Relaxed structures: P63/mmc MoTe2(0001) on R-3m RbPrSe2(10-14)

11 cells of MoTe2(0001) on 3 of RbPrSe2(10-14), with [5-4-10] along [20-2-1]; the film is strained by +4.5% and −1.4% in the plane and −1.0% along its normal. The learned potential PET-MAD placed the film on the substrate, for up to three pairs of terminations. DFT then relaxed up to 6 Å on each side of the interface, with the rest of the substrate held and the rest of the film rigid, and the same atoms of each slab alone.

The interface (44 Mo, 18 Pr, 18 Rb, 36 Se and 88 Te atoms), relaxed in r2SCAN+rVV10:
204
Lattice="0 9.3979 0 -13.1334 0 0 0 0 57.6" pbc="T T F"
Se -13.13 1.775 6.701
Se -8.753 1.775 6.701
Se -4.375 1.775 6.701
Rb -10.939 8.479 6.765
Rb -6.561 8.479 6.765
Rb -2.183 8.479 6.765
Pr -10.945 3.685 7.083
Pr -6.567 3.685 7.083
Pr -2.189 3.685 7.083
Se -8.755 5.785 7.092
Se -4.378 5.785 7.092
Se 0 5.785 7.092
Se -10.945 3.831 9.993
Se -6.567 3.831 9.993
Se -2.189 3.831 9.993
Rb -13.132 1.173 10.095
Rb -8.754 1.173 10.095
Rb -4.377 1.173 10.095
Pr -8.757 5.929 10.086
Pr -4.379 5.929 10.086
Pr -0.002 5.929 10.086
Se -10.949 7.962 10.281
Se -6.571 7.962 10.281
Se -2.193 7.962 10.281
Se -8.756 5.931 13.14
Se -4.378 5.931 13.14
Se 0 5.931 13.14
Rb -10.944 3.28 13.332
Rb -6.567 3.28 13.332
Rb -2.189 3.28 13.332
Pr -10.944 7.979 13.332
Pr -6.567 7.979 13.332
Pr -2.189 7.979 13.332
Se -8.756 0.629 13.525
Se -4.378 0.629 13.525
Se 0 0.629 13.525
Se -10.944 7.97 16.336
Se -6.567 7.97 16.336
Se -2.189 7.97 16.336
Pr -8.756 0.62 16.528
Pr -4.378 0.62 16.528
Pr 0 0.62 16.528
Rb -8.756 5.319 16.528
Rb -4.378 5.319 16.528
Rb 0 5.319 16.528
Se -10.944 2.668 16.721
Se -6.567 2.668 16.721
Se -2.189 2.668 16.721
Se -13.131 0.617 19.544
Se -8.751 0.618 19.546
Se -4.378 0.618 19.543
Pr -10.941 2.637 19.746
Pr -6.564 2.642 19.746
Pr -2.187 2.64 19.737
Rb -10.943 7.391 19.722
Rb -6.564 7.393 19.711
Rb -2.183 7.391 19.711
Se -13.128 4.714 19.865
Se -8.752 4.722 19.868
Se -4.374 4.724 19.86
Se -10.934 2.74 22.726
Se -2.206 2.739 22.703
Se -6.561 2.762 22.727
Pr -4.361 4.834 22.748
Pr -13.126 4.805 22.756
Pr -8.743 4.834 22.757
Rb -8.747 0.082 23.042
Rb -4.361 0.086 23.034
Rb -0.014 0.062 23.039
Se -10.94 6.754 23.05
Se -6.542 6.783 23.039
Se -2.149 6.766 23.035
Te -2.328 0.165 26.369
Te -11.858 1.021 26.415
Te -8.31 1.875 26.427
Te -4.721 2.728 26.379
Te -1.101 3.602 26.368
Te -10.672 4.447 26.407
Te -7.147 5.264 26.418
Te -3.557 6.113 26.381
Te -13.061 6.989 26.378
Te -9.491 7.853 26.413
Te -5.948 8.712 26.394
Mo -2.706 2.192 28.134
Mo -1.528 5.605 28.145
Mo -3.923 8.154 28.131
Mo -9.874 0.465 28.199
Mo -6.296 1.332 28.176
Mo -12.259 3.045 28.171
Mo -8.702 3.879 28.212
Mo -5.125 4.727 28.173
Mo -11.073 6.456 28.178
Mo -7.497 7.296 28.178
Mo -0.331 9.008 28.15
Te -2.34 0.163 29.903
Te -11.898 1.014 29.941
Te -4.697 2.721 29.934
Te -1.142 3.59 29.92
Te -3.532 6.146 29.918
Te -13.091 7 29.931
Te -5.901 8.701 29.932
Te -8.292 1.861 29.971
Te -10.705 4.441 29.966
Te -7.108 5.284 29.964
Te -9.492 7.844 29.962
Te -9.86 0.502 33.383
Te -6.279 1.357 33.383
Te -2.697 2.211 33.383
Te -12.248 3.065 33.383
Te -8.667 3.92 33.383
Te -5.085 4.774 33.383
Te -1.503 5.628 33.383
Te -11.054 6.483 33.383
Te -7.473 7.337 33.383
Te -3.891 8.191 33.383
Te -0.309 9.046 33.383
Mo -2.308 0.197 35.163
Mo -11.86 1.052 35.163
Mo -8.278 1.906 35.163
Mo -4.696 2.76 35.163
Mo -1.114 3.615 35.163
Mo -10.666 4.469 35.163
Mo -7.084 5.323 35.163
Mo -3.502 6.178 35.163
Mo -13.054 7.032 35.163
Mo -9.472 7.886 35.163
Mo -5.89 8.741 35.163
Te -9.86 0.501 36.942
Te -6.279 1.356 36.942
Te -2.697 2.21 36.942
Te -12.248 3.064 36.942
Te -8.667 3.919 36.942
Te -5.085 4.773 36.942
Te -1.503 5.627 36.942
Te -11.054 6.482 36.942
Te -7.473 7.336 36.942
Te -3.891 8.191 36.942
Te -0.309 9.045 36.942
Te -2.313 0.193 40.431
Te -11.864 1.048 40.431
Te -8.283 1.902 40.431
Te -4.701 2.756 40.431
Te -1.119 3.611 40.431
Te -10.67 4.465 40.431
Te -7.089 5.319 40.431
Te -3.507 6.174 40.431
Te -13.058 7.028 40.431
Te -9.476 7.882 40.431
Te -5.895 8.737 40.431
Mo -9.865 0.498 42.21
Mo -6.283 1.352 42.21
Mo -2.702 2.206 42.21
Mo -12.253 3.061 42.21
Mo -8.671 3.915 42.21
Mo -5.09 4.769 42.21
Mo -1.508 5.624 42.21
Mo -11.059 6.478 42.21
Mo -7.477 7.332 42.21
Mo -3.896 8.187 42.21
Mo -0.314 9.041 42.21
Te -2.312 0.192 43.989
Te -11.864 1.046 43.989
Te -8.282 1.9 43.989
Te -4.7 2.755 43.989
Te -1.119 3.609 43.989
Te -10.67 4.463 43.989
Te -7.088 5.318 43.989
Te -3.506 6.172 43.989
Te -13.058 7.026 43.989
Te -9.476 7.881 43.989
Te -5.894 8.735 43.989
Te -9.829 0.532 47.38
Te -6.247 1.387 47.38
Te -2.665 2.241 47.38
Te -12.217 3.096 47.38
Te -8.635 3.95 47.38
Te -5.053 4.804 47.38
Te -1.471 5.659 47.38
Te -11.023 6.513 47.38
Te -7.441 7.367 47.38
Te -3.859 8.222 47.38
Te -0.277 9.076 47.38
Mo -2.279 0.226 49.156
Mo -11.83 1.081 49.156
Mo -8.248 1.935 49.156
Mo -4.667 2.789 49.156
Mo -1.085 3.644 49.156
Mo -10.636 4.498 49.156
Mo -7.055 5.352 49.156
Mo -3.473 6.207 49.156
Mo -13.024 7.061 49.156
Mo -9.443 7.915 49.156
Mo -5.861 8.77 49.156
Te -9.829 0.531 50.93
Te -6.247 1.385 50.93
Te -2.665 2.24 50.93
Te -12.217 3.094 50.93
Te -8.635 3.948 50.93
Te -5.053 4.803 50.93
Te -1.471 5.657 50.93
Te -11.023 6.511 50.93
Te -7.441 7.366 50.93
Te -3.859 8.22 50.93
Te -0.277 9.074 50.93

The strained slab of P63/mmc MoTe2(0001) alone (44 Mo and 88 Te atoms), relaxed in r2SCAN+rVV10:
132
Lattice="0 9.3979 0 -13.1334 0 0 0 0 38.4" pbc="T T F"
Te -2.323 0.165 6.953
Te -11.875 1.019 6.953
Te -8.293 1.873 6.953
Te -4.711 2.728 6.953
Te -1.129 3.582 6.953
Te -10.681 4.436 6.953
Te -7.099 5.291 6.953
Te -3.517 6.145 6.953
Te -13.069 7 6.953
Te -9.487 7.854 6.953
Te -5.905 8.708 6.953
Mo -9.876 0.472 8.728
Mo -6.294 1.327 8.728
Mo -2.712 2.181 8.728
Mo -12.264 3.035 8.728
Mo -8.682 3.89 8.728
Mo -5.1 4.744 8.728
Mo -1.518 5.598 8.728
Mo -11.07 6.453 8.728
Mo -7.488 7.307 8.728
Mo -3.906 8.162 8.728
Mo -0.324 9.016 8.728
Te -2.323 0.168 10.502
Te -11.875 1.022 10.502
Te -8.293 1.877 10.502
Te -4.711 2.731 10.502
Te -1.129 3.585 10.502
Te -10.681 4.44 10.502
Te -7.099 5.294 10.502
Te -3.517 6.149 10.502
Te -13.069 7.003 10.502
Te -9.487 7.857 10.502
Te -5.905 8.711 10.502
Te -9.848 0.507 13.901
Te -6.266 1.361 13.901
Te -2.684 2.215 13.901
Te -12.236 3.07 13.901
Te -8.654 3.924 13.901
Te -5.072 4.779 13.901
Te -1.49 5.633 13.901
Te -11.042 6.487 13.901
Te -7.46 7.342 13.901
Te -3.878 8.196 13.901
Te -0.296 9.05 13.901
Mo -2.296 0.202 15.681
Mo -11.847 1.056 15.681
Mo -8.265 1.91 15.681
Mo -4.684 2.765 15.681
Mo -1.102 3.619 15.681
Mo -10.653 4.473 15.681
Mo -7.071 5.328 15.681
Mo -3.49 6.182 15.681
Mo -13.041 7.037 15.681
Mo -9.459 7.891 15.681
Mo -5.877 8.745 15.681
Te -9.848 0.506 17.459
Te -6.266 1.36 17.459
Te -2.684 2.214 17.459
Te -12.236 3.069 17.459
Te -8.654 3.923 17.459
Te -5.072 4.777 17.459
Te -1.49 5.632 17.459
Te -11.042 6.486 17.459
Te -7.46 7.34 17.459
Te -3.878 8.195 17.459
Te -0.296 9.049 17.459
Te -2.3 0.198 20.949
Te -11.852 1.052 20.949
Te -8.27 1.906 20.949
Te -4.688 2.761 20.949
Te -1.106 3.615 20.949
Te -10.658 4.469 20.949
Te -7.076 5.324 20.949
Te -3.494 6.178 20.949
Te -13.046 7.032 20.949
Te -9.464 7.887 20.949
Te -5.882 8.741 20.949
Mo -9.853 0.502 22.728
Mo -6.271 1.356 22.728
Mo -2.689 2.211 22.728
Mo -12.241 3.065 22.728
Mo -8.659 3.919 22.728
Mo -5.077 4.774 22.728
Mo -1.495 5.628 22.728
Mo -11.047 6.483 22.728
Mo -7.465 7.337 22.728
Mo -3.883 8.191 22.728
Mo -0.301 9.046 22.728
Te -2.3 0.196 24.506
Te -11.851 1.05 24.506
Te -8.27 1.905 24.506
Te -4.688 2.759 24.506
Te -1.106 3.613 24.506
Te -10.658 4.468 24.506
Te -7.076 5.322 24.506
Te -3.494 6.176 24.506
Te -13.046 7.031 24.506
Te -9.464 7.885 24.506
Te -5.882 8.739 24.506
Te -9.816 0.537 27.897
Te -6.235 1.391 27.897
Te -2.653 2.246 27.897
Te -12.204 3.1 27.897
Te -8.623 3.954 27.897
Te -5.041 4.809 27.897
Te -1.459 5.663 27.897
Te -11.01 6.517 27.897
Te -7.429 7.372 27.897
Te -3.847 8.226 27.897
Te -0.265 9.081 27.897
Mo -2.266 0.231 29.673
Mo -11.818 1.085 29.673
Mo -8.236 1.939 29.673
Mo -4.654 2.794 29.673
Mo -1.072 3.648 29.673
Mo -10.624 4.502 29.673
Mo -7.042 5.357 29.673
Mo -3.46 6.211 29.673
Mo -13.012 7.066 29.673
Mo -9.43 7.92 29.673
Mo -5.848 8.774 29.673
Te -9.816 0.535 31.447
Te -6.235 1.39 31.447
Te -2.653 2.244 31.447
Te -12.204 3.098 31.447
Te -8.623 3.953 31.447
Te -5.041 4.807 31.447
Te -1.459 5.661 31.447
Te -11.01 6.516 31.447
Te -7.429 7.37 31.447
Te -3.847 8.224 31.447
Te -0.265 9.079 31.447
